Relaxed point defects in Ag2ZnSiTe4 (I-4)

Each is one defect in a periodic cell, named by the atoms that it adds and removes. Nearby atoms may have rearranged, and its site needn't be the most stable one. Unless it was free, the lattice is the bulk crystal's, which may come from another functional.

One Te vacancy (Ag12Si6Te23Zn6, charge +2), relaxed in r2SCAN:
47
Lattice="-9.5071 3.169 -5.9516 -3.169 9.5071 5.9516 3.169 9.5071 -5.9516" pbc="T T T"
Ag -6.393 9.461 -8.962
Te -4.601 11.092 -7.541
Te -7.982 14.071 -7.512
Te -7.999 7.774 -7.447
Zn -6.617 12.172 -6.4
Zn -6.438 6.356 -5.891
Ag -9.482 9.572 -5.928
Ag -3.17 9.465 -5.824
Te 1.44 7.964 -4.475
Te -1.33 10.975 -4.507
Te -7.77 17.331 -4.521
Te -7.808 4.671 -4.425
Te -4.947 7.952 -4.412
Te -7.772 11.102 -4.366
Si -6.357 3.161 -3.017
Ag -9.52 6.358 -2.991
Si -0.003 9.44 -3
Si -6.332 9.519 -2.987
Ag -3.219 6.317 -2.895
Ag -9.579 12.756 -2.943
Ag -2.725 12.293 -2.599
Si -6.641 16.244 -2.634
Te -1.485 1.738 -1.52
Te -4.815 4.476 -1.491
Te -7.886 8.107 -1.533
Te -1.548 8.086 -1.506
Te -11.14 10.924 -1.527
Te -4.845 10.974 -1.502
Te -7.879 14.462 -1.472
Te -1.53 14.479 -1.521
Te -4.761 17.321 -1.5
Ag -5.904 6.655 -0.414
Ag -0.059 12.626 -0.071
Zn -3.075 3.162 -0.009
Zn -3.194 9.532 0.004
Zn -9.49 9.559 -0.01
Ag -12.659 12.652 -0.027
Ag -6.326 12.721 0.033
Zn -3.182 15.8 0.068
Te -1.732 4.838 1.495
Te -8.09 11.186 1.472
Te -1.763 11.177 1.503
Te -4.593 7.913 1.571
Te -4.614 14.216 1.561
Si -3.151 6.345 2.947
Ag -6.352 9.606 2.956
Si -3.168 12.687 2.974

One Te vacancy (Ag12Si6Te23Zn6, charge -2), loosely relaxed in r2SCAN:
47
Lattice="-9.5071 3.169 -5.9516 -3.169 9.5071 5.9516 3.169 9.5071 -5.9516" pbc="T T T"
Si -3.22 12.561 -8.919
Ag -6.431 15.789 -8.913
Ag -6.121 9.495 -8.736
Te -8.042 7.788 -7.428
Te -4.843 11.54 -7.315
Te -7.919 14.04 -7.33
Ag -3.425 9.49 -6.206
Ag -3.258 15.644 -6.067
Zn -6.423 6.284 -5.958
Zn 0.017 12.616 -5.97
Zn -6.439 18.886 -5.962
Ag -9.454 9.662 -5.779
Zn -5.552 14.461 -5.54
Te -1.376 10.841 -4.577
Te -7.483 11.174 -4.584
Te -4.967 7.949 -4.468
Te -7.8 4.63 -4.403
Te -7.773 17.279 -4.375
Te 1.442 7.915 -4.324
Si -6.406 9.519 -3.052
Ag -9.435 12.519 -3.067
Si -6.233 15.53 -3.135
Ag -3.163 6.335 -3.008
Si -0.048 15.805 -3.025
Ag -3.231 18.961 -2.972
Si 0.057 9.541 -2.912
Ag -2.808 12.288 -2.776
Te -1.517 1.683 -1.551
Te -4.771 4.501 -1.59
Te -11.186 10.881 -1.565
Te -7.867 8.057 -1.547
Te -1.529 8.085 -1.516
Te -4.861 10.937 -1.531
Te -7.992 14.407 -1.53
Te -1.621 14.449 -1.543
Te -4.91 17.239 -1.549
Ag -0.021 12.709 -0.074
Zn -3.223 9.499 -0.013
Ag -6.439 12.701 -0.031
Zn -3.236 15.962 0.015
Ag -0.038 18.937 0.033
Te -4.678 7.76 1.438
Te -1.75 4.81 1.472
Te -8.15 11.082 1.465
Te -1.757 11.121 1.507
Te -4.586 14.156 1.476
Si -3.16 12.657 2.973

One Te vacancy (Ag12Si6Te23Zn6, charge +1, atomic moments summing to 0.5 μB), relaxed in r2SCAN:
47
Lattice="-9.5071 3.169 -5.9516 -3.169 9.5071 5.9516 3.169 9.5071 -5.9516" pbc="T T T"
Ag -6.379 9.466 -8.946
Te -4.596 11.115 -7.52
Te -7.999 14.079 -7.48
Te -8.018 7.782 -7.44
Zn -6.61 12.188 -6.381
Zn -6.407 6.338 -5.941
Ag -9.489 9.584 -5.917
Zn -6.395 19.019 -5.921
Ag -3.177 9.464 -5.812
Te 1.431 7.96 -4.453
Te -1.341 10.994 -4.49
Te -7.799 4.684 -4.424
Te -4.964 7.958 -4.412
Te -7.776 11.111 -4.354
Te -7.765 17.339 -4.445
Si -6.352 3.157 -3.026
Ag -9.525 6.359 -2.972
Si -6.336 9.522 -2.977
Si 0.003 9.457 -2.997
Si -6.317 15.853 -2.973
Ag -3.213 6.317 -2.919
Ag -9.554 12.806 -2.897
Ag -3.238 19.061 -2.93
Ag -2.746 12.324 -2.592
Te -1.488 1.731 -1.534
Te -4.81 4.481 -1.497
Te -7.895 8.122 -1.516
Te -1.551 8.096 -1.511
Te -11.135 10.933 -1.54
Te -4.851 10.978 -1.486
Te -7.87 14.489 -1.481
Te -1.538 14.496 -1.504
Te -4.848 17.312 -1.492
Ag -5.908 6.657 -0.406
Zn -3.071 3.153 -0.01
Zn -3.185 9.543 0.013
Ag -12.66 12.646 -0.015
Ag -6.375 12.741 0.014
Ag -0.018 12.695 -0.023
Zn -3.236 15.883 0.002
Te -1.74 4.842 1.504
Te -8.1 11.162 1.476
Te -1.758 11.197 1.501
Te -4.609 14.224 1.523
Te -4.594 7.927 1.576
Si -3.163 6.352 2.959
Si -3.18 12.704 2.964

One Te vacancy (Ag12Si6Te23Zn6, charge -1, atomic moments summing to 0.6 μB), relaxed in r2SCAN:
47
Lattice="-9.5071 3.169 -5.9516 -3.169 9.5071 5.9516 3.169 9.5071 -5.9516" pbc="T T T"
Si -3.228 12.609 -8.911
Ag -6.394 15.756 -8.875
Ag -6.153 9.61 -8.779
Te -7.975 7.781 -7.478
Te -4.82 11.577 -7.29
Te -7.97 14.066 -7.312
Ag -3.38 9.505 -6.26
Zn -6.37 6.308 -5.97
Zn 0.029 12.601 -5.951
Ag -9.483 9.551 -5.94
Zn -6.404 18.934 -5.903
Ag -9.512 22.126 -5.936
Zn -6.584 13.601 -4.984
Te -1.395 10.807 -4.642
Te -4.92 7.978 -4.475
Te -7.603 11.075 -4.507
Te -7.768 4.67 -4.433
Te 1.454 7.909 -4.392
Te -7.816 17.313 -4.404
Si -6.336 15.485 -3.276
Ag -3.14 6.348 -3.007
Si -6.332 9.499 -3
Si 0.065 9.516 -2.973
Ag -9.486 12.566 -3.002
Ag -3.293 18.985 -2.893
Ag -2.713 12.24 -2.751
Te -4.727 4.489 -1.593
Te -1.645 14.478 -1.607
Te -4.964 17.167 -1.616
Te -1.497 1.702 -1.547
Te -7.88 8.072 -1.535
Te -1.519 8.098 -1.525
Te -11.164 10.863 -1.531
Te -4.824 10.95 -1.51
Te -7.933 14.386 -1.547
Ag -5.879 6.605 -0.425
Ag -0.075 12.766 -0.11
Zn -3.141 9.539 0.003
Ag -6.398 12.696 0.004
Zn -3.262 15.974 -0.044
Te -1.733 4.778 1.493
Te -8.138 11.122 1.496
Te -1.706 11.17 1.512
Te -4.562 14.179 1.468
Te -4.573 7.915 1.555
Si -3.171 6.293 2.93
Si -3.154 12.672 2.964

One Ag vacancy (Ag11Si6Te24Zn6, charge -1), relaxed in r2SCAN:
47
Lattice="-9.5071 3.169 -5.9516 -3.169 9.5071 5.9516 3.169 9.5071 -5.9516" pbc="T T T"
Ag -6.34 9.498 -8.927
Te -7.913 14.144 -7.631
Te -4.679 11.248 -7.478
Te -7.985 7.754 -7.435
Zn -6.387 12.718 -6.035
Ag -9.44 15.781 -6.016
Ag -9.445 3.228 -5.864
Zn -6.376 6.286 -5.901
Ag -3.157 9.513 -5.947
Te -7.731 11.042 -4.469
Te -4.927 14.329 -4.477
Te -7.743 17.368 -4.469
Te -4.923 7.996 -4.45
Te 1.405 7.984 -4.442
Te -1.394 11.013 -4.441
Te -7.786 4.765 -4.275
Si -6.332 3.156 -3.014
Ag -3.209 6.328 -2.957
Si -6.342 9.511 -2.968
Ag -9.504 12.655 -2.971
Ag -3.139 12.703 -3.004
Si -6.341 15.839 -3
Si 0.001 9.494 -2.94
Te -7.94 8.042 -1.702
Te -1.511 1.762 -1.474
Te -4.83 4.564 -1.486
Te -1.529 8.052 -1.491
Te -11.186 10.947 -1.496
Te -4.787 10.95 -1.538
Te -7.864 14.431 -1.514
Te -1.51 14.436 -1.511
Te -4.818 17.251 -1.514
Ag -6.4 6.41 -0.081
Zn -9.458 9.471 -0.088
Zn -3.177 9.506 -0.005
Ag -6.331 12.672 -0.004
Zn -3.17 15.829 0.001
Zn -3.126 3.242 0.061
Ag -0.049 6.284 0.088
Te -4.623 7.871 1.498
Te -8.075 11.121 1.492
Te -1.74 11.163 1.5
Te -4.589 14.189 1.535
Te -1.704 4.752 1.687
Si -3.174 6.348 2.943
Ag -6.326 9.525 2.998
Si -3.16 12.667 2.99

One Si vacancy (Ag12Si5Te24Zn6, charge -4), relaxed in r2SCAN:
47
Lattice="-9.5071 3.169 -5.9516 -3.169 9.5071 5.9516 3.169 9.5071 -5.9516" pbc="T T T"
Ag -6.333 12.668 -11.872
Ag -6.263 9.343 -9.077
Si -3.158 12.607 -8.923
Ag -6.391 15.866 -8.754
Te -4.642 11.144 -7.499
Te -7.982 7.718 -7.432
Te -7.993 14.052 -7.305
Zn -6.31 6.097 -5.988
Ag -2.995 9.413 -5.992
Zn -0.005 12.662 -5.957
Ag -9.476 9.526 -5.945
Zn -6.058 12.671 -5.896
Ag -3.254 15.675 -5.889
Ag -9.467 16.042 -5.906
Zn -6.605 19.011 -5.907
Te -4.964 7.986 -4.512
Te -7.702 11.033 -4.448
Te -1.387 11.028 -4.386
Te -7.625 17.294 -4.387
Te -7.813 4.683 -4.309
Te 1.469 7.969 -4.345
Te -5.024 14.346 -4.343
Ag -3.153 6.35 -3.09
Ag -3.245 12.716 -3.125
Si -6.357 9.461 -2.975
Si -0.046 15.858 -2.988
Si 0.064 9.532 -2.933
Ag -9.398 12.78 -2.887
Ag -3.257 18.963 -2.818
Te -4.787 4.585 -1.556
Te -11.17 11.011 -1.631
Te -1.568 14.461 -1.551
Te -7.818 14.556 -1.598
Te -4.866 17.151 -1.612
Te -1.52 1.741 -1.539
Te -1.534 8.1 -1.529
Te -4.852 10.938 -1.514
Te -7.868 8.133 -1.418
Ag -6.493 12.764 -0.06
Zn -3.195 16.076 -0.085
Zn -3.208 9.536 -0.002
Te -4.546 14.198 1.421
Te -1.746 4.817 1.526
Te -4.624 7.846 1.471
Te -8.117 11.122 1.485
Te -1.75 11.194 1.478
Si -3.172 12.711 2.948

One Si vacancy (Ag12Si5Te24Zn6, charge -3, atomic moments summing to 0.7 μB), relaxed in r2SCAN:
47
Lattice="-9.5071 3.169 -5.9516 -3.169 9.5071 5.9516 3.169 9.5071 -5.9516" pbc="T T T"
Ag -6.33 12.673 -11.882
Ag -6.247 9.345 -8.994
Si -3.165 12.612 -8.914
Ag -6.389 15.871 -8.774
Te -4.649 11.164 -7.455
Te -7.971 7.704 -7.427
Te -8.011 14.067 -7.337
Zn -6.308 6.079 -5.975
Ag -3.007 9.401 -5.989
Ag -9.469 9.525 -5.953
Zn 0.005 12.661 -5.957
Zn -6.128 12.711 -5.892
Ag -3.231 15.706 -5.925
Zn -6.52 18.981 -5.913
Te -4.962 7.975 -4.514
Te -7.715 11.048 -4.442
Te -1.394 11.023 -4.399
Te -5.01 14.401 -4.362
Te -7.66 17.254 -4.436
Te -7.815 4.677 -4.308
Te 1.487 7.966 -4.344
Ag -3.152 6.337 -3.096
Ag -3.233 12.726 -3.068
Si -6.342 9.475 -2.996
Si 0.049 9.515 -2.939
Ag -9.419 12.769 -2.86
Ag -3.241 18.975 -2.829
Te -4.781 4.581 -1.555
Te -11.16 10.978 -1.589
Te -7.822 14.565 -1.615
Te -4.852 17.163 -1.626
Te -1.514 1.744 -1.536
Te -1.541 8.087 -1.533
Te -4.854 10.957 -1.521
Te -1.584 14.48 -1.541
Te -7.847 8.124 -1.448
Ag -6.512 12.76 -0.074
Zn -3.211 16.087 -0.052
Zn -3.202 9.537 -0.007
Ag -0.019 12.828 0.017
Te -4.551 14.189 1.406
Te -1.739 4.819 1.521
Te -4.615 7.855 1.478
Te -8.114 11.122 1.497
Te -1.751 11.173 1.499
Si -3.174 12.712 2.948
Si -3.199 6.351 2.959

One interstitial Te atom (Ag12Si6Te25Zn6, charge -2), relaxed in r2SCAN:
49
Lattice="-9.5071 3.169 -5.9516 -3.169 9.5071 5.9516 3.169 9.5071 -5.9516" pbc="T T T"
Ag -6.369 15.726 -8.995
Ag -6.358 9.354 -8.899
Te -4.747 11.124 -7.594
Te -7.925 13.964 -7.463
Te -7.969 7.66 -7.449
Te -2.365 13.397 -6.205
Zn -6.156 12.643 -5.99
Ag -9.364 9.486 -5.874
Ag -3.155 9.633 -5.869
Zn -6.403 18.853 -5.922
Zn -6.408 6.294 -5.801
Te -1.098 10.844 -4.463
Te -7.883 17.252 -4.459
Te 1.546 7.856 -4.447
Te -5.004 8.11 -4.448
Te -7.734 11.14 -4.433
Te -7.7 4.575 -4.335
Te -4.987 14.442 -4.345
Te -3.817 4.583 -3.297
Ag -2.951 12.611 -3.274
Si 0.072 9.308 -2.962
Si -6.369 9.588 -3.003
Si -6.455 15.854 -2.907
Ag -3.154 19.016 -2.937
Si -6.055 3.275 -2.774
Ag -9.441 12.603 -2.837
Ag -4.103 6.963 -2.019
Te -1.451 14.436 -1.682
Te -1.446 1.78 -1.553
Te -7.908 8.072 -1.606
Te -4.738 10.999 -1.636
Te -1.466 7.937 -1.483
Te -11.142 10.852 -1.501
Te -4.879 17.283 -1.463
Te -7.91 14.44 -1.392
Zn -2.989 3.897 -0.853
Ag -0.035 12.582 -0.166
Zn -3.026 15.932 -0.153
Ag -6.27 6.515 -0.089
Zn -3.087 9.538 -0.124
Ag -6.486 12.456 -0.043
Ag -12.649 12.684 -0.004
Te -4.12 13.891 1.081
Te -1.701 4.746 1.373
Te -4.508 7.945 1.485
Te -8.184 10.939 1.522
Te -1.551 10.962 1.499
Si -3.061 6.316 2.827
Si -2.988 12.544 2.854

One interstitial Te atom (Ag12Si6Te25Zn6, charge -1, atomic moments summing to 0.6 μB), relaxed in r2SCAN:
49
Lattice="-9.5071 3.169 -5.9516 -3.169 9.5071 5.9516 3.169 9.5071 -5.9516" pbc="T T T"
Ag -6.252 12.622 -11.831
Ag -6.337 15.721 -8.986
Ag -6.385 9.332 -8.931
Te -4.754 11.1 -7.612
Te -7.938 13.99 -7.489
Te -7.979 7.647 -7.437
Te -2.365 13.489 -6.339
Zn -6.188 12.639 -6.028
Ag -9.379 9.494 -5.897
Ag -3.155 9.644 -5.872
Zn -6.396 18.871 -5.923
Zn -6.375 6.294 -5.832
Te -4.999 8.117 -4.467
Te -1.112 10.908 -4.514
Te -7.748 11.154 -4.454
Te -7.852 17.25 -4.459
Te 1.5 7.864 -4.441
Te -4.964 14.435 -4.423
Te -7.649 4.58 -4.328
Ag -3.015 12.606 -3.335
Te -3.677 4.578 -3.111
Si 0.04 9.355 -2.982
Si -6.372 9.61 -3.03
Ag -9.48 12.624 -2.872
Si -6.433 15.816 -2.919
Ag -3.188 18.964 -2.916
Si -6.099 3.168 -2.82
Ag -4.107 7.043 -2.047
Te -1.512 14.407 -1.678
Te -7.908 8.113 -1.627
Te -4.731 11 -1.649
Te -1.411 1.667 -1.519
Te -1.469 7.972 -1.492
Te -11.143 10.844 -1.508
Te -4.902 17.26 -1.454
Te -7.893 14.406 -1.401
Zn -2.919 3.693 -0.676
Ag -0.016 12.625 -0.175
Zn -3.054 15.922 -0.155
Ag -6.267 6.6 -0.1
Zn -3.101 9.54 -0.12
Ag -6.404 12.491 -0.031
Te -4.228 13.938 1.215
Te -1.683 4.764 1.418
Te -4.506 7.95 1.505
Te -8.119 10.958 1.492
Te -1.575 11.017 1.469
Si -3.099 6.305 2.863
Si -3.015 12.506 2.908

One interstitial Te atom (Ag12Si6Te25Zn6, charge -3, atomic moments summing to 0.6 μB), loosely relaxed in r2SCAN:
49
Lattice="-9.5071 3.169 -5.9516 -3.169 9.5071 5.9516 3.169 9.5071 -5.9516" pbc="T T T"
Ag -6.38 15.673 -9.054
Ag -6.336 9.384 -8.895
Te -7.988 7.681 -7.518
Te -4.773 11.104 -7.522
Te -7.903 13.96 -7.436
Te -2.354 13.4 -6.115
Ag -9.495 3.204 -5.964
Zn -6.35 18.862 -5.952
Ag -9.353 9.457 -5.88
Zn -6.194 12.573 -5.938
Zn -6.467 6.344 -5.823
Ag -3.141 9.634 -5.835
Te -5.016 8.101 -4.455
Te -7.867 17.292 -4.471
Te -7.689 4.588 -4.38
Te 1.549 7.855 -4.443
Te -1.088 10.831 -4.41
Te -7.798 11.125 -4.369
Te -5.022 14.428 -4.329
Ag -2.933 12.644 -3.252
Te -3.72 4.693 -3.232
Si -6.379 9.567 -3.006
Ag -3.17 18.986 -2.999
Si 0.095 9.3 -2.929
Si -6.469 15.87 -2.915
Si -5.981 3.308 -2.76
Ag -9.465 12.614 -2.762
Ag -4.174 7.032 -1.945
Te -4.724 10.988 -1.675
Te -1.456 14.454 -1.661
Te -1.493 1.755 -1.58
Te -7.921 8.034 -1.648
Te -1.455 7.922 -1.485
Te -11.17 10.834 -1.482
Te -4.885 17.305 -1.479
Te -7.926 14.487 -1.376
Zn -3.008 3.878 -0.835
Ag -6.31 6.506 -0.078
Zn -3.069 9.549 -0.144
Ag -6.466 12.5 -0.089
Ag -0.021 12.582 -0.146
Zn -3.066 15.96 -0.129
Te -4.034 13.758 0.907
Te -1.69 4.723 1.374
Te -8.118 10.949 1.448
Te -4.494 7.939 1.452
Te -1.534 10.937 1.514
Si -3.059 6.301 2.814
Si -3.021 12.517 2.831

One interstitial Si atom (Ag12Si7Te24Zn6, charge +4), relaxed in r2SCAN:
49
Lattice="-9.5071 3.169 -5.9516 -3.169 9.5071 5.9516 3.169 9.5071 -5.9516" pbc="T T T"
Si -3.401 12.688 -8.977
Ag -6.422 15.827 -8.995
Ag -6.367 9.542 -8.945
Te -4.796 11.283 -7.454
Te -8.014 14.171 -7.47
Te -7.907 7.784 -7.422
Zn -6.484 18.627 -6.266
Zn -6.261 6.331 -5.973
Zn -6.429 12.731 -5.969
Ag -9.387 9.53 -5.927
Ag -3.247 9.618 -5.936
Ag -9.475 15.938 -5.924
Ag -3.239 15.995 -5.762
Ag -9.416 21.89 -5.797
Zn -0.015 12.64 -5.714
Te -7.837 4.733 -4.557
Te -4.944 8.049 -4.47
Te -4.894 14.278 -4.478
Te 1.327 7.946 -4.405
Te -1.502 11.025 -4.386
Te -7.751 11.081 -4.399
Te -7.738 17.387 -4.366
Si -3.176 3.112 -3.202
Si -6.342 9.551 -2.976
Si -0.018 9.562 -2.952
Si -6.295 15.789 -3.005
Ag -3.141 18.624 -2.988
Ag -3.173 6.697 -2.921
Ag -9.461 12.705 -2.933
Ag -3.256 12.669 -2.925
Te -4.742 4.514 -1.694
Te -1.614 1.762 -1.624
Te -7.791 7.945 -1.64
Te -11.108 10.889 -1.569
Te -1.531 14.389 -1.563
Te -7.789 14.387 -1.476
Te -4.96 17.3 -1.46
Te -1.424 8.132 -1.422
Te -4.842 10.938 -1.431
Zn -3.037 16.069 -0.31
Zn -3.087 9.588 -0.026
Ag -6.321 12.671 0.149
Te -1.711 4.87 1.441
Te -4.454 7.853 1.431
Te -1.646 11.168 1.515
Te -8.162 11.085 1.614
Te -4.544 14.257 1.687
Si -3.155 6.301 2.953
Si -2.97 12.665 3.005

One interstitial Si atom (Ag12Si7Te24Zn6, charge +3, atomic moments summing to 0.6 μB), relaxed in r2SCAN:
49
Lattice="-9.5071 3.169 -5.9516 -3.169 9.5071 5.9516 3.169 9.5071 -5.9516" pbc="T T T"
Si -3.374 12.679 -8.969
Ag -6.4 15.834 -8.959
Ag -6.35 9.524 -8.933
Te -8.01 14.13 -7.471
Te -7.928 7.786 -7.433
Te -4.771 11.261 -7.445
Zn -6.438 18.759 -6.163
Zn -6.282 6.351 -5.968
Zn -6.403 12.712 -5.958
Ag -9.446 9.53 -5.942
Ag -3.225 9.564 -5.931
Ag -9.475 15.909 -5.95
Ag -9.463 22.008 -5.886
Ag -3.186 15.936 -5.832
Zn -0.022 12.657 -5.746
Te -7.827 4.735 -4.526
Te -4.896 14.294 -4.471
Te -4.919 8.006 -4.437
Te 1.378 7.965 -4.414
Te -7.749 11.046 -4.421
Te -1.482 11.009 -4.39
Te -7.751 17.373 -4.389
Si -3.173 3.147 -3.173
Si -6.341 9.524 -2.979
Si -0.019 9.524 -2.958
Ag -9.449 12.695 -2.959
Si -6.298 15.814 -3.001
Ag -3.148 18.863 -2.97
Ag -3.173 6.473 -2.94
Ag -3.241 12.662 -2.942
Te -4.828 4.534 -1.562
Te -7.817 7.988 -1.59
Te -11.116 10.917 -1.558
Te -1.529 14.396 -1.557
Te -1.529 1.777 -1.528
Te -1.484 8.094 -1.471
Te -4.842 10.93 -1.457
Te -7.806 14.412 -1.494
Te -4.898 17.31 -1.494
Zn -3.055 16.026 -0.232
Zn -3.126 9.542 -0.026
Ag -6.336 12.676 0.095
Te -1.723 4.866 1.482
Te -4.515 7.878 1.487
Te -8.208 11.09 1.54
Te -1.659 11.144 1.491
Te -4.474 14.254 1.579
Si -3.164 6.324 2.965
Si -2.983 12.661 2.973

One interstitial Si atom (Ag12Si7Te24Zn6, charge +1, atomic moments summing to 0.5 μB), loosely relaxed in r2SCAN:
49
Lattice="-9.5071 3.169 -5.9516 -3.169 9.5071 5.9516 3.169 9.5071 -5.9516" pbc="T T T"
Ag -6.061 9.969 -9.154
Te -7.999 7.734 -7.633
Te -4.604 11.337 -7.38
Te -8.017 14.138 -7.447
Zn -6.346 6.329 -6.011
Ag -3.123 9.434 -5.955
Ag -9.461 9.457 -6.025
Zn -0.044 12.677 -5.986
Ag -3.186 15.811 -5.987
Zn -6.389 12.685 -5.95
Ag -9.488 15.777 -5.786
Te -7.768 4.688 -4.483
Te -4.967 7.983 -4.494
Te -7.793 11.005 -4.474
Te 1.277 8.116 -4.433
Te -1.488 11.077 -4.444
Te -4.869 14.244 -4.444
Te -7.645 17.323 -4.332
Si -6.325 3.191 -3.015
Ag -9.535 6.327 -3.019
Ag -3.23 6.401 -2.989
Si -6.39 9.475 -3.013
Ag -9.524 12.622 -2.974
Ag -3.227 12.608 -2.954
Ag -3.244 18.939 -2.972
Si -0.12 9.599 -2.928
Si -6.249 15.7 -2.929
Te -4.811 4.604 -1.557
Te -1.474 14.355 -1.59
Te -1.603 1.662 -1.502
Te -7.891 8.045 -1.541
Te -1.551 8.077 -1.502
Te -11.203 10.891 -1.544
Te -4.882 10.885 -1.529
Te -7.88 14.363 -1.523
Te -4.781 17.156 -1.461
Zn -3.275 9.442 -0.052
Zn -9.537 9.504 -0.086
Ag -6.4 12.581 0.002
Ag 0.003 18.98 -0.003
Zn -3.177 15.723 0.051
Te -1.726 4.803 1.423
Te -4.634 7.814 1.499
Te -1.855 11.044 1.522
Te -8.144 11.09 1.514
Te -4.726 14.144 1.528
Si -1.087 14.575 1.498
Si -3.154 6.3 2.885
Si -3.303 12.589 2.955

Te in place of one Ag atom (Ag11Si6Te25Zn6, charge +1), loosely relaxed in r2SCAN:
48
Lattice="-9.5071 3.169 -5.9516 -3.169 9.5071 5.9516 3.169 9.5071 -5.9516" pbc="T T T"
Te -6.852 15.309 -9.241
Ag -6.352 9.427 -8.941
Si -3.059 12.57 -8.897
Te -4.701 11.209 -7.524
Te -7.987 7.767 -7.403
Te -8.233 13.885 -7.33
Ag -3.162 9.506 -5.987
Zn -0.022 12.606 -5.962
Zn -6.259 6.426 -5.942
Zn -6.183 12.646 -5.909
Ag -9.536 15.966 -5.885
Ag -9.455 9.514 -5.846
Te -7.558 4.507 -4.524
Te -4.875 14.409 -4.497
Te -7.693 17.4 -4.472
Te 1.392 7.933 -4.422
Te -4.859 8.029 -4.399
Te -1.447 11.005 -4.429
Te -7.679 11.086 -4.425
Si -0.152 9.35 -3.023
Ag -9.464 12.712 -2.966
Ag -3.135 12.773 -3.031
Si -6.323 15.861 -2.992
Ag -3.243 6.279 -2.932
Si -6.219 9.616 -2.939
Te -7.812 8.173 -1.696
Te -1.482 1.748 -1.478
Te -11.121 10.971 -1.499
Te -4.698 11.055 -1.513
Te -7.831 14.455 -1.505
Te -1.535 14.474 -1.513
Te -4.801 17.27 -1.521
Te -4.848 4.549 -1.442
Te -1.592 7.997 -1.446
Ag -6.368 6.473 -0.106
Zn -9.416 9.485 -0.08
Zn -3.16 9.568 0.015
Ag -6.293 12.712 0.004
Zn -3.215 15.832 0.005
Ag -0.038 18.957 0.025
Te -1.928 4.957 1.501
Te -4.631 7.929 1.49
Te -8 11.112 1.479
Te -1.726 11.183 1.542
Te -4.589 14.212 1.571
Si -3.243 6.49 3.044
Ag -6.316 9.535 3.011
Si -3.158 12.689 3.004

Te in place of one Ag atom (Ag11Si6Te25Zn6, charge +2, atomic moments summing to 0.6 μB), loosely relaxed in r2SCAN:
48
Lattice="-9.5071 3.169 -5.9516 -3.169 9.5071 5.9516 3.169 9.5071 -5.9516" pbc="T T T"
Te -6.681 15.418 -9.269
Ag -6.354 9.434 -8.943
Si -3.045 12.539 -8.878
Te -4.7 11.193 -7.508
Te -7.993 7.768 -7.423
Te -8.154 13.953 -7.367
Zn -6.245 6.442 -5.984
Ag -3.159 9.492 -5.975
Zn -0.023 12.618 -5.979
Ag -9.467 9.512 -5.891
Ag 3.117 9.51 -5.877
Zn -6.209 12.62 -5.903
Ag -9.528 15.938 -5.892
Te -7.502 4.488 -4.548
Te -4.893 14.371 -4.478
Te -7.706 17.384 -4.456
Te 1.397 7.944 -4.42
Te -4.871 8.014 -4.402
Te -1.449 11.021 -4.439
Te -7.747 11.081 -4.423
Si -0.122 9.397 -3.036
Si -6.277 9.588 -2.992
Ag -3.143 12.761 -3.011
Si -6.321 15.854 -2.98
Ag -3.198 6.307 -2.947
Ag -9.513 12.72 -2.946
Si -0.088 15.986 -2.891
Ag -3.145 19.008 -2.933
Te -7.814 8.153 -1.587
Te -1.491 1.746 -1.495
Te -4.82 4.561 -1.48
Te -1.559 8.049 -1.461
Te -11.154 10.99 -1.472
Te -4.773 11.005 -1.532
Te -7.838 14.443 -1.516
Te -1.541 14.464 -1.493
Te -4.802 17.264 -1.508
Ag -6.349 6.395 -0.051
Zn -9.473 9.514 -0.03
Zn -3.174 9.571 -0.002
Ag -6.296 12.714 -0.008
Zn -3.219 15.827 0.022
Te -1.924 4.982 1.483
Te -4.624 7.918 1.483
Te -7.976 11.102 1.486
Te -1.739 11.177 1.521
Te -4.596 14.206 1.565
Si -3.162 12.683 2.991

Te in place of one Zn atom (Ag12Si6Te25Zn5, charge +1, atomic moments summing to 0.7 μB), relaxed in r2SCAN:
48
Lattice="-9.5071 3.169 -5.9516 -3.169 9.5071 5.9516 3.169 9.5071 -5.9516" pbc="T T T"
Ag -6.445 9.575 -8.983
Te -4.299 11.032 -7.784
Te -8.011 14.138 -7.549
Te -7.984 7.797 -7.449
Te -6.854 11.758 -6.495
Ag -9.464 3.235 -5.969
Zn -6.316 6.393 -5.957
Ag -3.026 9.416 -5.886
Ag -9.476 15.867 -5.924
Zn -6.308 18.988 -5.938
Ag -9.508 9.465 -5.848
Ag -3.173 15.638 -5.737
Te -7.708 4.728 -4.451
Te 1.384 8.078 -4.516
Te -5.199 14.265 -4.539
Te -4.953 8.076 -4.446
Te -1.499 11.136 -4.413
Te -7.763 17.405 -4.419
Te -8.084 10.926 -3.936
Si -6.144 3.254 -3.114
Si -0.091 9.541 -3.058
Ag -3.345 12.871 -3.055
Ag -9.412 6.412 -2.961
Ag -3.167 6.475 -2.962
Si -0.001 15.814 -2.953
Si -6.299 15.881 -2.992
Si -6.333 9.461 -2.83
Ag -9.723 12.945 -2.701
Te -4.726 17.282 -1.551
Te -1.511 1.768 -1.534
Te -4.755 4.663 -1.527
Te -1.467 8.107 -1.466
Te -11.182 10.882 -1.452
Te -4.733 10.926 -1.52
Te -1.533 14.37 -1.52
Te -7.8 14.508 -1.452
Te -7.771 7.988 -1.351
Ag -6.185 12.741 -0.071
Zn -3.185 3.153 -0.042
Zn -3.155 9.493 0.024
Zn -3.142 15.829 -0.023
Te -7.963 11.198 1.374
Te -4.561 7.812 1.513
Te -1.787 11.217 1.51
Te -4.591 14.287 1.546
Te -1.774 4.746 1.555
Ag -6.292 9.54 2.913
Si -3.19 12.742 2.979
